Relaxed structures: F-43m ScPtSb(110) on F-43m GaAs(110)

3 cells of ScPtSb(110) on 4 of GaAs(110), with [1-1-2] along [1-10]; the film is strained by +2.9% and +2.9% in the plane and −2.2% along its normal. The learned potential PET-MAD placed the film on the substrate, for up to three pairs of terminations. DFT then relaxed up to 6 Å on each side of the interface, with the rest of the substrate held and the rest of the film rigid, and the same atoms of each slab alone.

The interface (48 As, 48 Ga, 30 Pt, 30 Sb and 30 Sc atoms), relaxed in r2SCAN+rVV10:
186
Lattice="7.9899 0 0 0 11.2994 0 0 0 57.6" pbc="T T F"
As 3.987 1.229 6.654
As 7.982 1.229 6.654
As 3.987 6.878 6.654
As 7.982 6.878 6.654
Ga 1.99 2.421 7.323
Ga 5.985 2.421 7.323
Ga 1.99 8.071 7.323
Ga 5.985 8.071 7.323
Ga 3.994 0.015 8.808
Ga 7.989 0.015 8.808
Ga 3.994 5.665 8.808
Ga 7.989 5.665 8.808
As 1.995 4.246 8.907
As 5.99 4.246 8.907
As 1.995 9.896 8.907
As 5.99 9.896 8.907
As 3.994 1.387 10.873
As 7.989 1.387 10.873
Ga 1.997 2.811 10.905
Ga 5.992 2.811 10.905
As 3.994 7.037 10.873
As 7.989 7.037 10.873
Ga 1.997 8.46 10.905
Ga 5.992 8.46 10.905
Ga 0 0 12.887
Ga 3.995 0 12.887
As 1.998 4.237 12.887
As 5.992 4.237 12.887
Ga 0 5.65 12.887
Ga 3.995 5.65 12.887
As 1.998 9.887 12.887
As 5.992 9.887 12.887
As 0 1.412 14.884
As 3.995 1.412 14.884
Ga 1.998 2.825 14.884
Ga 5.992 2.825 14.884
As 0 7.062 14.884
As 3.995 7.062 14.884
Ga 1.998 8.475 14.884
Ga 5.992 8.475 14.884
Ga 0 0 16.882
Ga 3.995 0 16.882
As 1.998 4.237 16.882
As 5.992 4.237 16.882
Ga 0 5.65 16.882
Ga 3.995 5.65 16.882
As 1.998 9.887 16.882
As 5.992 9.887 16.882
As 0 1.412 18.879
As 3.995 1.412 18.879
Ga 1.998 2.825 18.879
Ga 5.992 2.825 18.879
As 0 7.062 18.879
As 3.995 7.062 18.879
Ga 1.998 8.475 18.879
Ga 5.992 8.475 18.879
Ga 0 0 20.877
Ga 3.995 0 20.877
As 1.998 4.237 20.877
As 5.992 4.237 20.877
Ga 0 5.65 20.877
Ga 3.995 5.65 20.877
As 1.998 9.887 20.877
As 5.992 9.887 20.877
As 0 1.412 22.874
As 3.995 1.412 22.874
Ga 1.998 2.825 22.874
Ga 5.992 2.825 22.874
As 0 7.062 22.874
As 3.995 7.062 22.874
Ga 1.998 8.475 22.874
Ga 5.992 8.475 22.874
As 6.017 4.303 24.841
Ga 3.927 5.583 24.823
Ga 4.03 0.035 24.891
Ga 7.971 0.023 24.883
As 1.981 4.121 24.933
Ga 0.073 5.643 24.865
As 5.998 9.878 24.856
As 2.006 9.955 24.867
As 3.879 7.024 26.749
Ga 5.935 8.299 26.713
As 0.069 7.078 26.833
As 7.914 1.388 26.95
As 4.138 1.507 26.89
Ga 6.071 3.005 26.885
Ga 1.994 8.584 26.878
Ga 2.009 2.704 26.998
Ga 7.663 10.963 28.703
Ga 4.391 11.252 28.72
As 2.11 10.188 28.836
As 6.045 4.415 28.931
Ga 3.903 5.997 28.95
As 5.859 9.302 28.851
As 1.943 4.114 29.029
Ga 0.13 5.857 28.961
Sc 0.546 2.322 31.01
Sc 3.482 9.46 30.964
Pt 0.622 10.893 31.007
Sb 5.849 0.57 31.063
Sc 5.973 6.046 31.112
Sb 0.729 7.659 31.077
Pt 5.971 3.258 31.216
Pt 3.392 6.844 31.241
Sb 3.38 4.109 31.375
Sc 7.309 9.713 33.139
Sb 2 0.278 33.2
Pt 4.657 10.626 33.245
Pt 1.886 3.061 33.305
Sb 7.295 4.101 33.341
Pt 7.287 6.908 33.323
Sb 4.678 7.845 33.349
Sc 4.593 2.127 33.353
Sc 1.899 5.923 33.357
Sc 3.277 9.693 35.446
Pt 0.632 10.635 35.425
Sb 5.988 0.275 35.456
Sc 0.587 2.123 35.482
Pt 5.945 3.092 35.502
Sb 3.304 4.058 35.482
Sc 5.932 5.921 35.493
Pt 3.285 6.875 35.509
Sb 0.652 7.856 35.483
Sb 1.985 0.296 37.658
Sc 4.603 2.147 37.659
Pt 1.954 3.099 37.66
Sb 7.312 4.062 37.658
Sc 1.939 5.913 37.659
Pt 7.28 6.865 37.66
Sb 4.648 7.829 37.658
Sc 7.266 9.68 37.659
Pt 4.617 10.632 37.66
Sb 5.98 0.296 39.851
Sc 0.608 2.147 39.852
Pt 5.949 3.099 39.853
Sb 3.317 4.062 39.851
Sc 5.934 5.913 39.852
Pt 3.285 6.865 39.853
Sb 0.653 7.829 39.851
Sc 3.271 9.68 39.852
Pt 0.622 10.632 39.853
Sb 1.985 0.296 42.043
Sc 4.603 2.147 42.044
Pt 1.954 3.099 42.045
Sb 7.312 4.062 42.043
Sc 1.939 5.913 42.044
Pt 7.28 6.865 42.045
Sb 4.648 7.829 42.043
Sc 7.266 9.68 42.044
Pt 4.617 10.632 42.045
Sb 5.98 0.296 44.236
Sc 0.608 2.147 44.236
Pt 5.949 3.099 44.237
Sb 3.317 4.062 44.236
Sc 5.934 5.913 44.236
Pt 3.285 6.865 44.237
Sb 0.653 7.829 44.236
Sc 3.271 9.68 44.236
Pt 0.622 10.632 44.237
Sb 1.985 0.296 46.428
Sc 4.603 2.147 46.428
Pt 1.954 3.099 46.43
Sb 7.312 4.062 46.428
Sc 1.939 5.913 46.428
Pt 7.28 6.865 46.43
Sb 4.648 7.829 46.428
Sc 7.266 9.68 46.428
Pt 4.617 10.632 46.43
Sb 5.993 0.304 48.605
Sc 0.583 2.127 48.636
Pt 5.929 3.086 48.621
Sb 3.33 4.07 48.605
Sc 5.909 5.894 48.636
Pt 3.266 6.853 48.621
Sb 0.667 7.837 48.605
Sc 3.246 9.66 48.636
Pt 0.603 10.619 48.621
Pt 1.897 3.057 50.609
Pt 7.223 6.823 50.609
Pt 4.56 10.59 50.609
Sc 4.512 2.079 50.679
Sc 1.849 5.845 50.679
Sc 7.176 9.612 50.679
Sb 1.933 0.256 50.971
Sb 7.26 4.022 50.971
Sb 4.596 7.789 50.971

The strained slab of F-43m ScPtSb(110) alone (30 Pt, 30 Sb and 30 Sc atoms), relaxed in r2SCAN+rVV10:
90
Lattice="7.9899 0 0 0 11.2994 0 0 0 33.6" pbc="T T F"
Sb 5.923 0.269 6.809
Sb 3.259 4.036 6.809
Sb 0.596 7.802 6.809
Sc 0.531 2.104 7.073
Sc 5.857 5.871 7.073
Sc 3.194 9.637 7.073
Pt 5.945 3.11 7.172
Pt 3.282 6.876 7.172
Pt 0.618 10.643 7.172
Sc 4.594 2.154 9.11
Sc 1.93 5.92 9.11
Sc 7.257 9.687 9.11
Sb 2.021 0.333 9.156
Pt 1.924 3.087 9.158
Sb 7.348 4.1 9.156
Pt 7.251 6.854 9.158
Sb 4.684 7.866 9.156
Pt 4.587 10.62 9.158
Sb 5.99 0.315 11.312
Sc 0.607 2.158 11.332
Pt 5.969 3.124 11.328
Sb 3.327 4.082 11.312
Sc 5.934 5.925 11.332
Pt 3.305 6.891 11.328
Sb 0.664 7.848 11.313
Sc 3.27 9.691 11.332
Pt 0.642 10.657 11.328
Sb 2.005 0.32 13.505
Sc 4.622 2.171 13.505
Pt 1.974 3.123 13.507
Sb 7.331 4.087 13.505
Sc 1.959 5.938 13.505
Pt 7.3 6.889 13.507
Sb 4.668 7.853 13.505
Sc 7.286 9.704 13.505
Pt 4.637 10.656 13.507
Sb 6 0.32 15.697
Sc 0.627 2.171 15.698
Pt 5.969 3.123 15.699
Sb 3.336 4.087 15.697
Sc 5.954 5.938 15.698
Pt 3.305 6.889 15.699
Sb 0.673 7.853 15.697
Sc 3.291 9.704 15.698
Pt 0.642 10.656 15.699
Sb 2.005 0.32 17.889
Sc 4.622 2.171 17.89
Pt 1.974 3.123 17.891
Sb 7.331 4.087 17.889
Sc 1.959 5.938 17.89
Pt 7.3 6.889 17.891
Sb 4.668 7.853 17.889
Sc 7.286 9.704 17.89
Pt 4.637 10.656 17.891
Sb 6 0.32 20.082
Sc 0.627 2.171 20.082
Pt 5.969 3.123 20.084
Sb 3.336 4.087 20.082
Sc 5.954 5.938 20.082
Pt 3.305 6.889 20.084
Sb 0.673 7.853 20.082
Sc 3.291 9.704 20.082
Pt 0.642 10.656 20.084
Sb 2.005 0.32 22.274
Sc 4.622 2.171 22.275
Pt 1.974 3.123 22.276
Sb 7.331 4.087 22.274
Sc 1.959 5.938 22.275
Pt 7.3 6.889 22.276
Sb 4.668 7.853 22.274
Sc 7.286 9.704 22.275
Pt 4.637 10.656 22.276
Sb 6.013 0.328 24.451
Sc 0.602 2.152 24.482
Pt 5.949 3.111 24.467
Sb 3.35 4.095 24.451
Sc 5.929 5.918 24.482
Pt 3.285 6.877 24.467
Sb 0.686 7.861 24.451
Sc 3.266 9.685 24.482
Pt 0.622 10.644 24.467
Sc 4.532 2.103 26.525
Pt 1.917 3.081 26.455
Sc 1.869 5.87 26.525
Pt 7.243 6.848 26.455
Sc 7.195 9.636 26.525
Pt 4.58 10.614 26.455
Sb 1.953 0.28 26.817
Sb 7.279 4.047 26.817
Sb 4.616 7.813 26.817
